Relaxed point defects in Ta2Si (Fddd)

Each is one defect in a periodic cell, named by the atoms that it adds and removes. Nearby atoms may have rearranged, and its site needn't be the most stable one. Unless it was free, the lattice is the bulk crystal's, which may come from another functional.

One Ta vacancy (Si16Ta31), relaxed in r2SCAN:
47
Lattice="0 -4.3465 8.7972 -5.0258 8.6931 0 0 -17.3862 0" pbc="T T T"
Si -1.888 -3.274 0.028
Si -0.626 -1.081 0.008
Si -4.412 1.103 0.01
Si -4.431 -7.557 0.066
Si -3.196 -5.426 0.065
Ta -1.886 -7.61 0.774
Ta -4.424 -3.243 0.782
Ta -1.907 1.099 0.787
Ta -4.393 5.433 0.779
Ta -1.757 -13.458 2.119
Ta -1.928 -10.513 2.183
Ta -4.394 -9.007 2.204
Ta -1.839 -1.82 2.216
Ta -4.398 -0.373 2.193
Ta -4.395 2.622 2.199
Ta -2.008 -4.771 2.273
Ta -1.866 -7.601 3.611
Ta -4.373 -3.242 3.615
Ta -1.882 1.083 3.624
Ta -4.4 5.43 3.617
Si -0.573 -14.116 4.335
Si -4.359 -7.557 4.344
Si -1.885 -11.963 4.377
Si -3.141 -9.78 4.405
Si -0.623 -5.433 4.412
Si -1.877 -3.251 4.418
Si -3.133 -1.079 4.395
Si -4.389 1.099 4.376
Ta -0.615 -18.451 5.189
Ta -3.123 -14.128 5.181
Ta -0.625 -9.773 5.169
Ta -3.113 -5.415 5.248
Ta -0.627 -15.578 6.554
Ta -0.633 -12.658 6.586
Ta -3.132 -11.245 6.644
Ta -3.148 -8.323 6.61
Ta -0.636 -6.902 6.592
Ta -0.603 -3.972 6.603
Ta -3.14 -2.546 6.603
Ta -3.154 0.388 6.586
Ta -0.653 -18.457 7.959
Ta -3.157 -14.099 7.999
Ta -0.652 -9.777 8.001
Ta -3.141 -5.43 8.035
Si -1.89 -16.284 8.767
Si -0.64 -14.119 8.785
Si -3.149 -1.081 8.779

One Si vacancy (Si15Ta32), relaxed in r2SCAN:
47
Lattice="0 -4.3465 8.7972 -5.0258 8.6931 0 0 -17.3862 0" pbc="T T T"
Si -0.655 -9.765 0.004
Si -1.885 -3.26 0.007
Si -4.397 1.087 0.038
Si -3.116 3.247 0
Ta -1.994 -7.605 0.763
Ta -4.406 -3.253 0.775
Ta -1.773 1.086 0.755
Ta -4.389 5.427 0.777
Ta -1.883 -13.402 2.196
Ta -1.89 -10.503 2.203
Ta -4.379 -9.057 2.157
Ta -4.416 -6.158 2.152
Ta -1.888 -4.724 2.21
Ta -1.872 -1.795 2.207
Ta -4.395 -0.389 2.21
Ta -4.398 2.561 2.216
Ta -1.874 -7.608 3.601
Ta -4.396 -3.258 3.616
Ta -1.897 1.087 3.598
Ta -4.399 5.43 3.618
Si -0.622 -14.128 4.392
Si -1.889 -11.954 4.409
Si -3.151 -9.784 4.41
Si -4.396 -7.605 4.374
Si -0.624 -5.426 4.422
Si -1.881 -3.26 4.409
Si -3.141 -1.09 4.405
Si -4.4 1.084 4.394
Ta -0.638 -18.458 5.192
Ta -3.13 -14.14 5.19
Ta -0.63 -9.776 5.183
Ta -3.14 -5.44 5.183
Ta -0.612 -15.583 6.592
Ta -0.62 -12.66 6.603
Ta -3.142 -11.265 6.634
Ta -3.145 -8.311 6.599
Ta -0.635 -6.91 6.598
Ta -0.626 -3.947 6.63
Ta -3.148 -2.555 6.602
Ta -3.145 0.378 6.589
Ta -0.58 -18.562 8.025
Ta -3.185 -14.034 8.025
Ta -0.619 -9.787 8.025
Ta -3.155 -5.427 8.023
Si -1.884 -16.297 8.767
Si -3.154 -9.797 8.793
Si -0.613 -5.416 8.789
